Relaxed structures: Ccce AuSn4(010) on Pnnm PtGe2(101)

1 cell of AuSn4(010) on 1 of PtGe2(101), with [001] along [010]; the film is strained by −1.0% and −4.6% in the plane and +3.6% along its normal. The learned potential PET-MAD placed the film on the substrate, for up to three pairs of terminations. DFT then relaxed up to 6 Å on each side of the interface, with the rest of the substrate held and the rest of the film rigid, and the same atoms of each slab alone.

The interface (4 Au, 20 Ge, 10 Pt and 16 Sn atoms), relaxed in r2SCAN+rVV10:
50
Lattice="6.2158 0 0 0 6.4652 0 0 0 38.4" pbc="T T F"
Ge 0.83 1.388 7.471
Ge 2.301 4.624 7.468
Pt 3.066 2.34 7.825
Pt 0.062 5.572 7.825
Ge 3.967 0.017 7.941
Ge 5.377 3.249 7.938
Ge 2.303 3.183 9.999
Ge 0.808 6.415 10.005
Pt 3.123 0.797 10.341
Pt 6.203 4.026 10.341
Ge 5.404 1.696 10.734
Ge 3.921 4.928 10.734
Ge 2.319 1.815 12.525
Ge 0.789 5.048 12.525
Pt 0 2.671 12.962
Pt 3.108 5.904 12.962
Ge 5.427 0.295 13.399
Ge 3.897 3.527 13.399
Ge 2.309 0.408 15.155
Ge 0.81 3.624 15.163
Pt 6.213 1.254 15.588
Pt 3.116 4.491 15.604
Ge 3.888 2.135 16.035
Ge 5.448 5.358 16.01
Ge 0.828 2.243 17.796
Ge 2.358 5.513 17.794
Pt 0.031 6.4 18.221
Pt 3.113 3.1 18.276
Ge 5.449 4.004 18.514
Ge 3.939 0.754 18.65
Au 1.403 4.697 20.163
Sn 0.196 0.661 20.887
Sn 2.772 2.475 20.974
Sn 3.539 5.975 21.366
Sn 5.485 3.606 21.495
Sn 2.502 3.678 24.026
Sn 0.408 5.976 23.963
Sn 3.541 0.483 24.161
Sn 5.583 2.688 24.258
Au 1.475 1.615 25.757
Au 4.58 4.844 25.757
Sn 0.44 3.742 27.347
Sn 5.609 0.513 27.402
Sn 3.562 2.714 27.393
Sn 2.52 5.962 27.353
Sn 0.245 3.299 30.236
Sn 3.043 3.593 30.174
Sn 6.118 6.099 30.19
Sn 2.7 6.389 30.252
Au 4.579 1.617 30.889

The strained slab of Ccce AuSn4(010) alone (4 Au and 16 Sn atoms), relaxed in r2SCAN+rVV10:
20
Lattice="6.2158 0 0 0 6.4652 0 0 0 24" pbc="T T F"
Au 1.49 4.786 6.861
Sn 5.893 3.044 7.547
Sn 3.303 0.059 7.556
Sn 6.104 0.23 7.633
Sn 3.091 2.875 7.629
Sn 3.569 0.458 10.443
Sn 5.639 2.653 10.438
Sn 2.514 3.7 10.408
Sn 0.475 5.88 10.413
Au 1.497 1.558 12.003
Au 4.602 4.786 12.003
Sn 5.631 0.455 13.647
Sn 3.584 2.657 13.639
Sn 0.462 3.684 13.593
Sn 2.542 5.905 13.599
Sn 3.066 3.536 16.42
Sn 6.141 6.042 16.436
Sn 0.267 3.242 16.482
Sn 2.723 6.332 16.498
Au 4.601 1.559 17.135
